Relaxed point defects in Mg5Li2N4 (I-42m)

Each is one defect in a periodic cell, named by the atoms that it adds and removes. Nearby atoms may have rearranged, and its site needn't be the most stable one. Unless it was free, the lattice is the bulk crystal's, which may come from another functional.

One N vacancy (Li16Mg40N31, charge +3), loosely relaxed in r2SCAN:
87
Lattice="-10.1025 0 0 0 -10.1025 0 -5.0512 -5.0512 9.7182" pbc="T T T"
Mg -5.062 -7.615 0.008
Mg -2.579 -7.613 0.048
Mg -7.617 -5.061 0.01
Mg -7.614 -2.582 0.05
Mg -2.545 -2.545 0.002
Mg -0.019 -2.52 0.006
Mg -2.523 -0.021 0.006
N -3.723 -3.723 1.249
N -3.712 -8.772 1.265
N -6.521 -6.521 1.263
N -1.396 -6.386 1.263
N -8.774 -3.715 1.266
N -6.387 -1.396 1.262
N -1.395 -1.395 1.253
Mg -5.015 -10.152 2.127
Mg -5.091 -5.085 2.136
Mg -10.154 -5.014 2.131
Mg -10.29 -10.288 2.296
Li -2.603 -10.128 2.418
Li -5.031 -7.657 2.428
Li -2.577 -5.061 2.419
Li -7.659 -5.037 2.429
Li -10.123 -2.603 2.419
Li -5.058 -2.576 2.417
Li -7.431 -10.272 2.513
Li -10.27 -7.431 2.514
Mg -2.553 -2.551 2.745
Mg -2.575 -7.601 2.76
Mg -7.6 -2.575 2.758
Mg -7.403 -7.401 3.035
N -3.886 -11.275 3.608
N -8.923 -11.228 3.581
N -6.226 -8.968 3.6
N -11.228 -8.923 3.582
N -8.968 -6.226 3.6
N -3.914 -6.24 3.599
N -11.278 -3.884 3.61
N -6.238 -3.912 3.598
Mg -5.039 -10.118 4.845
Mg -2.531 -5.071 4.825
Mg -10.113 -5.04 4.844
Mg -5.072 -2.532 4.824
Mg -10.128 -12.615 4.852
Mg -12.617 -10.126 4.852
Mg -10.077 -10.078 4.911
Mg -7.566 -10.075 4.899
Mg -10.077 -7.566 4.899
Mg -4.991 -7.574 4.891
Mg -5.059 -5.059 4.864
Mg -7.574 -4.987 4.889
N -11.255 -11.254 6.098
N -6.213 -11.263 6.101
N -8.924 -8.925 6.125
N -3.86 -8.93 6.086
N -11.261 -6.211 6.101
N -6.215 -6.215 6.111
N -8.928 -3.857 6.085
N -3.88 -3.88 6.073
Mg -12.621 -12.616 6.847
Mg -7.576 -12.6 6.995
Mg -12.604 -7.572 6.993
Mg -7.571 -7.568 6.994
Li -5.021 -12.647 7.199
Li -12.645 -5.02 7.199
Li -10.081 -12.598 7.283
Li -12.595 -10.084 7.285
Li -7.572 -10.085 7.311
Li -10.086 -7.573 7.31
Li -5.054 -7.525 7.301
Li -7.52 -5.055 7.3
Mg -5.053 -10.03 7.506
Mg -10.029 -5.048 7.506
Mg -10.098 -10.097 7.622
Mg -5.005 -5.008 7.627
N -11.435 -13.796 8.426
N -13.8 -11.434 8.428
N -6.367 -13.738 8.514
N -8.764 -11.48 8.5
N -11.483 -8.764 8.5
N -6.405 -8.744 8.477
N -13.735 -6.366 8.515
N -8.747 -6.406 8.477
Mg -12.604 -12.605 9.541
Mg -5.273 -12.151 9.478
Mg -12.151 -5.268 9.479
Mg -7.648 -10.099 9.715
Mg -10.102 -7.648 9.716

One N vacancy (Li16Mg40N31, charge -1, atomic moments summing to 0.7 μB), loosely relaxed in r2SCAN:
87
Lattice="-10.1025 0 0 0 -10.1025 0 -5.0512 -5.0512 9.7182" pbc="T T T"
Mg -2.604 -7.565 0.007
Mg -7.564 -2.606 0.006
Mg -2.511 -2.513 0.008
Mg -7.717 -7.705 0.057
N -3.713 -8.75 1.244
N -8.748 -3.712 1.245
N -1.337 -1.339 1.237
N -6.453 -6.462 1.266
N -1.482 -6.342 1.258
N -3.692 -3.69 1.256
N -6.342 -1.47 1.253
Mg -5.018 -10.133 2.114
Mg -10.015 -10.032 2.076
Mg -5.077 -5.079 2.149
Mg -10.127 -5.029 2.116
Li -2.48 -10.094 2.423
Li -5.101 -7.623 2.417
Li -7.623 -5.107 2.419
Li -2.56 -5.038 2.424
Li -5.036 -2.561 2.423
Li -10.092 -2.491 2.421
Li -7.471 -10.211 2.459
Li -10.202 -7.469 2.459
Mg -2.584 -7.576 2.748
Mg -7.576 -2.584 2.746
Mg -2.519 -2.52 2.75
Mg -7.622 -7.613 2.866
N -8.915 -11.307 3.608
N -3.871 -11.279 3.619
N -11.305 -8.919 3.604
N -6.157 -8.948 3.63
N -3.906 -6.207 3.632
N -11.278 -3.873 3.619
N -6.209 -3.906 3.63
N -8.944 -6.155 3.651
Mg -10.086 -10.089 4.804
Mg -7.575 -10.054 4.834
Mg -10.058 -7.571 4.838
Mg -10.091 -12.616 4.855
Mg -12.617 -10.099 4.854
Mg -5.037 -10.113 4.86
Mg -5.027 -7.583 4.86
Mg -5.058 -5.058 4.911
Mg -10.113 -5.038 4.865
Mg -7.584 -5.025 4.865
Mg -2.529 -5.048 4.851
Mg -5.044 -2.529 4.853
N -11.258 -11.261 6.08
N -6.219 -11.259 6.1
N -8.937 -8.933 6.112
N -3.874 -8.937 6.097
N -11.261 -6.218 6.103
N -6.219 -6.219 6.13
N -8.939 -3.877 6.107
N -3.878 -3.881 6.112
Mg -12.621 -12.617 6.989
Mg -7.585 -12.614 6.974
Mg -12.617 -7.585 6.975
Mg -7.577 -7.575 6.989
Li -10.091 -12.619 7.279
Li -5.037 -12.631 7.272
Li -12.625 -10.09 7.28
Li -7.575 -10.096 7.28
Li -10.096 -7.574 7.28
Li -5.047 -7.538 7.279
Li -12.631 -5.039 7.266
Li -7.543 -5.043 7.284
Mg -10.106 -10.104 7.549
Mg -5.044 -10.067 7.56
Mg -10.071 -5.043 7.573
Mg -4.999 -4.998 7.714
N -11.447 -13.796 8.427
N -13.796 -11.438 8.411
N -13.752 -6.474 8.448
N -6.466 -13.747 8.462
N -8.783 -11.453 8.459
N -11.453 -8.783 8.462
N -6.417 -8.741 8.47
N -8.737 -6.415 8.471
Mg -12.403 -5.185 9.646
Mg -7.582 -15.135 9.712
Mg -10.19 -12.637 9.71
Mg -5.181 -12.359 9.651
Mg -12.648 -10.191 9.713
Mg -7.652 -10.086 9.71
Mg -15.135 -7.582 9.71
Mg -10.086 -7.644 9.71

One N vacancy (Li16Mg40N31, charge +2, atomic moments summing to 0.4 μB), loosely relaxed in r2SCAN:
87
Lattice="-10.1025 0 0 0 -10.1025 0 -5.0512 -5.0512 9.7182" pbc="T T T"
Mg -5.083 -7.59 0.007
Mg -2.579 -7.602 0.034
Mg -7.59 -5.082 0.007
Mg -7.602 -2.58 0.034
Mg -2.533 -2.534 0.001
Mg -0.012 -2.521 0.001
Mg -2.523 -0.011 0
N -3.713 -3.713 1.243
N -1.379 -1.379 1.249
N -3.713 -8.763 1.256
N -6.482 -6.482 1.267
N -1.392 -6.388 1.255
N -8.763 -3.713 1.256
N -6.388 -1.392 1.255
Mg -5.022 -10.138 2.128
Mg -5.081 -5.077 2.138
Mg -10.141 -5.02 2.128
Mg -10.223 -10.222 2.231
Li -2.575 -10.117 2.421
Li -5.031 -7.64 2.427
Li -2.566 -5.057 2.415
Li -7.642 -5.035 2.427
Li -10.113 -2.575 2.422
Li -5.054 -2.564 2.414
Li -7.472 -10.222 2.48
Li -10.221 -7.471 2.48
Mg -2.543 -2.543 2.74
Mg -2.559 -7.592 2.75
Mg -7.591 -2.559 2.75
Mg -7.441 -7.442 2.963
N -3.884 -11.272 3.606
N -8.928 -11.24 3.586
N -6.221 -8.957 3.608
N -11.239 -8.927 3.586
N -8.957 -6.221 3.607
N -3.903 -6.232 3.605
N -11.273 -3.883 3.607
N -6.231 -3.902 3.606
Mg -5.041 -10.111 4.85
Mg -2.529 -5.06 4.829
Mg -10.11 -5.041 4.849
Mg -5.061 -2.528 4.828
Mg -10.123 -12.618 4.854
Mg -12.619 -10.122 4.854
Mg -10.084 -10.086 4.888
Mg -7.571 -10.087 4.885
Mg -10.087 -7.571 4.885
Mg -5.001 -7.578 4.881
Mg -5.053 -5.055 4.867
Mg -7.578 -4.999 4.88
N -11.259 -11.258 6.1
N -6.212 -11.264 6.1
N -8.928 -8.929 6.117
N -3.864 -8.935 6.093
N -11.264 -6.212 6.099
N -6.214 -6.215 6.107
N -8.937 -3.865 6.093
N -3.879 -3.879 6.086
Mg -12.621 -12.619 6.911
Mg -7.578 -12.608 6.988
Mg -12.61 -7.576 6.986
Mg -7.571 -7.569 6.988
Li -5.03 -12.646 7.212
Li -12.643 -5.03 7.213
Li -10.09 -12.606 7.288
Li -12.607 -10.09 7.288
Li -7.57 -10.092 7.302
Li -10.092 -7.572 7.301
Li -5.054 -7.538 7.293
Li -7.536 -5.053 7.293
Mg -5.048 -10.054 7.537
Mg -10.055 -5.047 7.536
Mg -10.101 -10.099 7.61
Mg -5.019 -5.019 7.63
N -11.456 -13.796 8.452
N -6.396 -13.75 8.491
N -13.795 -11.455 8.453
N -8.765 -11.475 8.492
N -11.477 -8.765 8.492
N -6.409 -8.745 8.475
N -13.75 -6.394 8.492
N -8.746 -6.409 8.475
Mg -5.228 -12.274 9.539
Mg -12.276 -5.225 9.54
Mg -12.653 -12.654 9.657
Mg -7.629 -10.102 9.713
Mg -10.104 -7.628 9.712

One N vacancy (Li16Mg40N31, charge -2, atomic moments summing to 0.3 μB), loosely relaxed in r2SCAN:
87
Lattice="-10.1025 0 0 0 -10.1025 0 -5.0512 -5.0512 9.7182" pbc="T T T"
Mg -2.611 -7.561 0.007
Mg -7.618 -5.165 0.002
Mg -7.557 -2.613 0.006
Mg -2.505 -2.508 0.013
Mg -7.753 -7.735 0.089
N -3.711 -8.756 1.24
N -8.749 -3.709 1.245
N -1.324 -1.329 1.228
N -6.442 -6.451 1.265
N -1.528 -6.315 1.261
N -3.685 -3.683 1.263
N -6.313 -1.518 1.26
Mg -9.948 -9.97 1.987
Mg -5.018 -10.137 2.1
Mg -10.127 -5.032 2.104
Mg -5.077 -5.085 2.154
Li -2.443 -10.083 2.42
Li -5.137 -7.635 2.408
Li -7.631 -5.134 2.416
Li -2.568 -5.026 2.431
Li -5.024 -2.571 2.435
Li -10.081 -2.45 2.417
Li -7.441 -10.241 2.473
Li -10.232 -7.449 2.458
Mg -2.604 -7.568 2.738
Mg -7.569 -2.6 2.739
Mg -2.511 -2.512 2.749
Mg -7.657 -7.649 2.824
N -8.898 -11.316 3.612
N -3.866 -11.279 3.623
N -11.319 -8.904 3.611
N -6.16 -8.944 3.646
N -3.91 -6.202 3.647
N -11.28 -3.868 3.624
N -6.206 -3.91 3.644
N -8.943 -6.156 3.67
Mg -10.086 -10.087 4.768
Mg -7.575 -10.05 4.841
Mg -10.059 -7.572 4.837
Mg -10.077 -12.616 4.856
Mg -5.039 -12.629 4.869
Mg -12.615 -10.095 4.857
Mg -5.035 -10.11 4.86
Mg -5.037 -7.581 4.859
Mg -5.061 -5.057 4.928
Mg -10.116 -5.037 4.865
Mg -7.587 -5.034 4.866
Mg -2.532 -5.048 4.861
N -11.252 -11.26 6.065
N -6.22 -11.255 6.1
N -8.944 -8.933 6.111
N -3.874 -8.93 6.094
N -11.26 -6.219 6.105
N -6.222 -6.219 6.137
N -8.94 -3.882 6.106
N -3.876 -3.885 6.12
Mg -12.621 -12.612 6.989
Mg -7.589 -12.615 6.964
Mg -12.617 -7.585 6.974
Mg -7.578 -7.579 6.986
Li -10.094 -12.625 7.276
Li -5.038 -12.629 7.291
Li -12.626 -10.089 7.28
Li -7.577 -10.1 7.284
Li -10.099 -7.576 7.282
Li -5.046 -7.531 7.275
Li -12.626 -5.037 7.284
Li -7.534 -5.043 7.281
Mg -10.111 -10.11 7.527
Mg -5.044 -10.064 7.548
Mg -10.068 -5.043 7.569
Mg -4.988 -4.988 7.737
N -11.445 -13.797 8.404
N -6.479 -13.741 8.448
N -13.802 -11.437 8.384
N -13.746 -6.486 8.441
N -8.792 -11.451 8.452
N -11.452 -8.794 8.454
N -6.419 -8.74 8.47
N -8.735 -6.419 8.469
Mg -7.579 -15.127 9.713
Mg -10.212 -12.647 9.712
Mg -5.185 -12.313 9.689
Mg -7.677 -10.081 9.716
Mg -10.079 -7.668 9.715
Mg -15.125 -7.584 9.711
Mg -12.357 -5.191 9.69

One Mg vacancy (Li16Mg39N32, charge -2), relaxed in r2SCAN:
87
Lattice="-10.1025 0 0 0 -10.1025 0 -5.0512 -5.0512 9.7182" pbc="T T T"
Mg -7.81 -7.578 0.002
Mg -5.05 -7.576 0.001
Mg -2.292 -7.58 0.002
Mg -7.572 -2.525 0.003
Mg -5.048 -2.526 0.001
Mg -2.529 -2.527 0.001
Mg 0 -2.526 0
Mg -7.496 -10.094 0.052
Mg -2.609 -5.062 0.052
N -6.426 -6.407 1.25
N -8.738 -3.686 1.246
N -1.364 -1.365 1.243
N -3.678 -8.748 1.252
N -1.508 -6.279 1.35
N -3.722 -3.661 1.27
N -6.375 -1.39 1.268
N -8.593 -8.88 1.351
Li -10.102 -7.578 1.813
Mg -10.062 -10.106 2.1
Mg -10.144 -5.048 2.096
Mg -5.027 -10.108 2.164
Mg -5.077 -5.043 2.158
Li -2.472 -10.057 2.393
Li -5.051 -7.576 2.424
Li -7.629 -5.1 2.392
Li -10.101 -2.526 2.445
Li -7.545 -10.153 2.464
Li -2.554 -5.005 2.464
Li -5.049 -2.526 2.514
Mg -7.585 -7.626 2.728
Mg -2.52 -7.53 2.729
Mg -7.568 -2.553 2.749
Mg -2.531 -2.499 2.75
N -8.924 -11.301 3.63
N -11.291 -8.971 3.573
N -6.195 -8.945 3.641
N -8.915 -6.182 3.571
N -3.908 -6.205 3.638
N -11.279 -3.857 3.629
N -3.889 -11.283 3.668
N -6.211 -3.874 3.667
Mg -10.102 -7.577 4.674
Mg -10.103 -10.104 4.827
Mg -2.528 -10.098 4.838
Mg -5.05 -7.575 4.849
Mg -10.098 -5.051 4.83
Mg -7.575 -5.057 4.838
Mg -10.104 -12.628 4.871
Mg -7.581 -10.108 4.88
Mg -5.052 -10.103 4.891
Mg -5.048 -5.054 4.894
Mg -12.625 -5.047 4.882
Mg -5.051 -12.628 5.049
N -11.244 -11.257 6.082
N -6.241 -11.232 6.146
N -8.94 -8.923 6.051
N -3.871 -8.906 6.088
N -6.231 -6.251 6.089
N -11.263 -6.233 6.052
N -8.956 -3.893 6.079
N -3.86 -3.921 6.149
Mg -7.569 -12.675 6.99
Mg -12.634 -12.58 6.99
Mg -7.585 -7.604 6.969
Mg -12.621 -7.549 6.967
Li -10.101 -7.578 7.209
Li -10.101 -12.631 7.301
Li -7.521 -10.151 7.33
Li -12.594 -10.054 7.257
Li -5.05 -7.581 7.276
Li -7.606 -5.098 7.257
Li -12.68 -5.004 7.33
Mg -10.075 -10.095 7.56
Mg -5.008 -10.1 7.618
Mg -10.127 -5.058 7.555
Mg -5.092 -5.057 7.617
Li -5.047 -12.631 7.923
N -6.557 -13.927 8.369
N -13.643 -11.328 8.37
N -11.476 -13.798 8.471
N -8.727 -11.459 8.469
N -11.429 -8.71 8.452
N -6.416 -8.737 8.474
N -13.788 -6.419 8.473
N -8.774 -6.439 8.452
Mg -12.545 -10.111 9.668
Mg -7.659 -5.037 9.668

One Mg vacancy (Li16Mg39N32, charge -1, atomic moments summing to 0.7 μB), loosely relaxed in r2SCAN:
87
Lattice="-10.1025 0 0 0 -10.1025 0 -5.0512 -5.0512 9.7182" pbc="T T T"
Mg -7.487 -10.101 0.038
Mg -7.778 -7.579 0.006
Mg -5.056 -7.575 0
Mg -2.622 -5.05 0.029
Mg -7.572 -2.527 0.001
Mg -5.05 -2.524 -0.001
Mg -2.524 -2.524 0.003
Mg 0 -2.525 0.002
N -8.739 -3.692 1.241
N -1.36 -1.36 1.242
N -8.601 -8.878 1.341
N -3.672 -8.738 1.253
N -6.428 -6.413 1.254
N -1.498 -6.276 1.335
N -3.722 -3.669 1.263
N -6.38 -1.387 1.267
Li -10.099 -7.582 1.83
Mg -10.07 -10.113 2.111
Mg -10.129 -5.035 2.115
Mg -5.024 -10.112 2.151
Mg -5.081 -5.04 2.151
Li -2.478 -10.068 2.403
Li -5.052 -7.575 2.423
Li -7.621 -5.093 2.403
Li -10.102 -2.526 2.443
Li -7.541 -10.158 2.458
Li -2.561 -4.987 2.457
Li -5.05 -2.526 2.508
Mg -7.579 -7.611 2.742
Mg -2.521 -7.556 2.742
Mg -7.57 -2.556 2.745
Mg -2.531 -2.495 2.74
N -8.927 -11.299 3.632
N -11.285 -8.972 3.577
N -6.197 -8.948 3.632
N -8.919 -6.184 3.574
N -3.894 -6.203 3.625
N -11.28 -3.858 3.63
N -3.887 -11.28 3.659
N -6.214 -3.875 3.661
Mg -10.103 -7.576 4.686
Mg -10.104 -10.103 4.839
Mg -2.536 -10.098 4.84
Mg -5.044 -7.579 4.849
Mg -10.101 -5.057 4.838
Mg -7.569 -5.054 4.839
Mg -10.098 -12.631 4.871
Mg -7.584 -10.108 4.88
Mg -5.049 -10.105 4.884
Mg -12.62 -5.047 4.88
Mg -5.047 -5.048 4.882
Mg -5.052 -12.626 5.035
N -11.259 -11.261 6.09
N -6.235 -11.233 6.144
N -8.937 -8.924 6.056
N -3.87 -8.904 6.088
N -11.268 -6.23 6.059
N -6.222 -6.242 6.09
N -8.953 -3.9 6.088
N -3.868 -3.92 6.147
Mg -7.573 -12.659 6.973
Mg -12.632 -12.602 6.977
Mg -7.582 -7.605 6.969
Mg -12.62 -7.547 6.977
Li -10.102 -7.578 7.214
Li -10.101 -12.631 7.299
Li -7.529 -10.143 7.317
Li -12.598 -10.041 7.267
Li -5.048 -7.578 7.281
Li -7.619 -5.105 7.265
Li -12.673 -5.015 7.322
Mg -10.074 -10.095 7.564
Mg -5.02 -10.088 7.6
Mg -10.13 -5.063 7.567
Mg -5.078 -5.063 7.616
Li -5.048 -12.633 7.904
N -6.55 -13.925 8.38
N -13.655 -11.33 8.386
N -11.481 -13.789 8.466
N -8.725 -11.466 8.466
N -11.429 -8.719 8.455
N -6.416 -8.742 8.478
N -13.789 -6.414 8.481
N -8.769 -6.438 8.454
Mg -7.384 -12.629 9.716
Mg -12.529 -10.105 9.686
Mg -7.662 -5.051 9.685

One interstitial N atom (Li16Mg40N33, charge +1, atomic moments summing to 1.4 μB), loosely relaxed in r2SCAN:
89
Lattice="-10.1025 0 0 0 -10.1025 0 -5.0512 -5.0512 9.7182" pbc="T T T"
Mg -5.09 -7.571 0.002
Mg -2.589 -7.581 0.028
Mg -2.602 -5.034 0.004
Mg -7.579 -2.579 0.031
Mg -5.037 -2.589 0.001
Mg -2.52 -2.52 0.015
N -9.272 -8.35 1.168
N -6.483 -6.478 1.247
N -8.277 -9.176 1.295
N -3.713 -8.756 1.258
N -1.456 -6.327 1.256
N -8.755 -3.713 1.257
N -3.705 -3.7 1.258
N -6.329 -1.449 1.265
N -1.353 -1.355 1.252
Mg -4.987 -10.156 2.139
Mg -5.09 -5.085 2.141
Mg -10.159 -4.992 2.128
Mg -10.147 -10.151 2.188
Li -2.517 -10.109 2.429
Li -5.076 -7.638 2.429
Li -7.64 -5.097 2.423
Li -2.576 -5.048 2.415
Li -5.045 -2.576 2.414
Li -10.104 -2.525 2.431
Li -7.41 -10.311 2.502
Li -10.305 -7.425 2.47
Mg -7.528 -7.557 2.841
Mg -2.593 -7.586 2.758
Mg -7.586 -2.601 2.761
Mg -2.531 -2.533 2.752
N -8.924 -11.265 3.61
N -3.866 -11.273 3.624
N -6.203 -8.957 3.63
N -11.259 -8.929 3.607
N -8.955 -6.23 3.609
N -3.913 -6.225 3.618
N -11.27 -3.873 3.621
N -6.224 -3.918 3.62
Mg -2.528 -5.062 4.842
Mg -10.104 -5.047 4.847
Mg -5.063 -2.53 4.837
Mg -10.099 -12.623 4.862
Mg -12.615 -10.095 4.861
Mg -10.087 -10.096 4.878
Mg -7.566 -10.088 4.889
Mg -5.032 -10.11 4.857
Mg -10.091 -7.575 4.877
Mg -5.04 -7.577 4.874
Mg -7.574 -5.051 4.868
Mg -5.051 -5.056 4.886
N -11.259 -11.26 6.094
N -6.209 -11.258 6.105
N -8.925 -8.927 6.11
N -3.871 -8.923 6.095
N -11.259 -6.213 6.101
N -6.211 -6.213 6.129
N -8.927 -3.879 6.088
N -3.879 -3.877 6.098
Mg -12.619 -12.611 6.904
Mg -7.576 -12.615 6.981
Mg -12.615 -7.568 6.988
Mg -7.571 -7.568 7.001
Li -5.03 -12.634 7.236
Li -10.093 -12.615 7.29
Li -12.615 -10.086 7.288
Li -7.566 -10.098 7.307
Li -10.096 -7.567 7.301
Li -5.042 -7.523 7.292
Li -12.636 -5.024 7.251
Li -7.532 -5.04 7.287
Mg -5.041 -10.04 7.536
Mg -10.052 -5.042 7.535
Mg -10.103 -10.1 7.585
Mg -5.02 -5.011 7.649
N -11.438 -13.791 8.433
N -13.793 -11.423 8.426
N -6.418 -13.73 8.471
N -8.773 -11.461 8.478
N -11.463 -8.763 8.478
N -6.407 -8.736 8.48
N -13.736 -6.399 8.491
N -8.738 -6.405 8.48
Mg -12.678 -12.663 9.619
Mg -5.228 -12.215 9.57
Mg -12.24 -5.204 9.607
Mg -7.566 -15.141 9.713
Mg -12.621 -10.127 9.717
Mg -15.145 -7.567 9.717

One interstitial N atom (Li16Mg40N33, charge +3), loosely relaxed in r2SCAN:
89
Lattice="-10.1025 0 0 0 -10.1025 0 -5.0512 -5.0512 9.7182" pbc="T T T"
Mg -0.028 -7.663 0.014
Mg -1.719 -5.051 0.002
N -4.328 -5.042 0.003
Mg -5.2 -7.734 0.14
Mg -2.55 -7.53 0.097
N -3.662 -4.148 0.779
N -8.782 -8.791 1.232
N -8.785 -3.711 1.248
N -6.418 -1.386 1.232
N -1.461 -1.416 1.25
N -3.732 -8.727 1.255
N -6.499 -6.473 1.286
N -1.267 -6.48 1.326
Mg -10.138 -10.148 2.112
Mg -5.094 -10.117 2.119
Mg -5.176 -5.185 2.201
Mg -10.04 -5.11 2.236
Li -7.618 -10.132 2.424
Li -2.577 -10.06 2.417
Li -10.094 -7.648 2.43
Li -7.617 -5.086 2.419
Li -2.503 -5.123 2.408
Li -10.059 -2.609 2.405
Li -5.124 -2.497 2.439
Li -5.056 -7.638 2.496
Mg -7.607 -7.62 2.743
Mg -7.591 -2.546 2.733
Mg -2.517 -7.584 2.81
Mg -2.338 -2.35 2.976
N -8.949 -11.293 3.598
N -3.895 -11.281 3.588
N -11.276 -8.969 3.607
N -6.235 -8.955 3.606
N -3.898 -6.197 3.596
N -11.265 -3.899 3.612
N -6.197 -3.889 3.588
N -8.934 -6.24 3.657
Mg -10.094 -10.12 4.834
Mg -5.057 -10.094 4.818
Mg -10.132 -7.588 4.844
Mg -7.569 -5.118 4.836
Mg -4.994 -2.525 4.849
Mg -7.578 -10.117 4.856
Mg -12.621 -10.035 4.876
Mg -5.085 -7.57 4.869
Mg -10.107 -5.064 4.898
Mg -5.045 -5.037 4.884
Mg -2.526 -5.037 4.858
Mg -10.042 -2.529 4.861
N -11.248 -11.269 6.124
N -6.216 -11.256 6.104
N -8.943 -8.957 6.117
N -3.886 -8.915 6.056
N -11.287 -6.205 6.104
N -6.229 -6.189 6.107
N -8.946 -3.875 6.125
N -3.897 -3.861 6.113
Mg -7.392 -12.804 6.733
Mg -7.571 -7.569 6.909
Mg -12.65 -12.605 6.974
Mg -12.66 -7.537 6.964
Li -10.117 -7.527 7.219
Li -10.194 -12.675 7.265
Li -5.016 -12.544 7.312
Li -12.666 -10.068 7.295
Li -7.56 -10.03 7.315
Li -5.05 -7.504 7.288
Li -7.632 -5.094 7.298
Li -12.673 -5.027 7.29
Mg -10.223 -9.978 7.514
Mg -4.991 -10.042 7.48
Mg -10.149 -5.044 7.591
Mg -5.089 -5.004 7.602
N -11.548 -8.683 8.423
N -6.319 -8.672 8.399
N -11.476 -13.771 8.478
N -6.516 -13.732 8.465
N -13.837 -11.445 8.462
N -13.832 -6.364 8.479
N -8.783 -6.424 8.458
N -8.705 -10.978 8.943
Mg -7.6 -7.61 9.619
Mg -10.24 -7.432 9.575
Mg -7.661 -15.15 9.715
Mg -12.705 -12.624 9.713
Mg -12.67 -10.102 9.715
Mg -12.701 -7.582 9.715
Mg -5.075 -7.486 9.703
Mg -12.664 -5.053 9.715

One interstitial N atom (Li16Mg40N33, charge -1), loosely relaxed in r2SCAN:
89
Lattice="-10.1025 0 0 0 -10.1025 0 -5.0512 -5.0512 9.7182" pbc="T T T"
Mg -7.618 -7.758 0.034
Mg -7.531 -2.603 0.043
Mg -2.521 -7.557 0.061
Mg -10.113 -7.261 0.066
N -8.665 -9.453 0.636
N -1.276 -1.234 1.075
N -6.275 -1.462 1.218
N -3.733 -8.712 1.259
N -6.382 -6.435 1.261
N -1.439 -6.3 1.283
N -8.696 -3.761 1.25
N -3.636 -3.673 1.251
N -8.986 -8.251 1.542
Mg -5.042 -10.122 2.131
Li -7.626 -10.114 2.206
Mg -10.081 -9.951 2.156
Mg -5.037 -5.061 2.233
Mg -10.101 -4.994 2.178
Li -10.026 -2.391 2.305
Li -2.504 -10.034 2.396
Li -5.119 -7.616 2.371
Li -7.574 -5.029 2.416
Li -2.514 -5.006 2.402
Li -4.997 -2.535 2.413
Li -10.274 -7.422 2.519
Mg -2.503 -2.502 2.719
Mg -7.602 -7.488 2.848
Mg -2.603 -7.545 2.798
Mg -7.519 -2.515 2.777
N -8.945 -11.223 3.549
N -6.222 -8.952 3.542
N -3.854 -11.244 3.565
N -11.322 -8.912 3.635
N -8.972 -6.137 3.644
N -6.191 -3.878 3.646
N -11.238 -3.824 3.582
N -3.893 -6.19 3.66
Mg -10.068 -12.588 4.804
Mg -10.113 -10.074 4.838
Mg -7.587 -10.092 4.765
Mg -5.058 -10.101 4.8
Mg -2.534 -10.112 4.846
Mg -5.078 -7.579 4.807
Mg -2.517 -4.99 4.834
Mg -4.991 -12.615 4.868
Mg -10.098 -7.542 4.869
Mg -10.109 -5.001 4.857
Mg -7.586 -5.045 4.851
Mg -5.049 -5.052 5.048
N -6.243 -11.256 6.026
N -6.318 -6.333 5.959
N -3.774 -3.791 5.992
N -11.234 -11.255 6.076
N -3.879 -8.968 6.051
N -8.944 -8.94 6.061
N -11.263 -6.214 6.086
N -8.903 -3.829 6.056
Mg -7.609 -7.607 6.916
Mg -12.538 -12.638 6.96
Mg -7.515 -12.636 6.997
Mg -12.634 -7.614 6.966
Li -7.559 -10.126 7.237
Li -5.078 -7.347 7.221
Li -13.087 -5.091 7.249
Li -10.017 -12.625 7.255
Li -12.609 -10.122 7.286
Li -10.128 -7.566 7.297
Li -7.148 -5.108 7.292
Li -4.913 -13.071 7.395
Mg -5.041 -10.172 7.467
Mg -10.075 -10.112 7.542
Mg -10.026 -5.025 7.467
N -11.307 -13.75 8.425
N -6.432 -8.809 8.424
N -8.757 -6.443 8.439
N -13.747 -11.486 8.46
N -8.711 -11.448 8.458
N -11.418 -8.799 8.469
N -13.766 -6.605 8.457
N -6.411 -13.8 8.593
Mg -5.031 -5.203 9.181
Mg -12.122 -5.222 9.49
Mg -15.056 -7.974 9.589
Mg -7.835 -15.113 9.674
Mg -10.104 -12.542 9.684
Mg -12.549 -10.212 9.71
Mg -7.624 -10.077 9.698
Mg -10.035 -7.687 9.71
Mg -7.496 -7.534 9.668
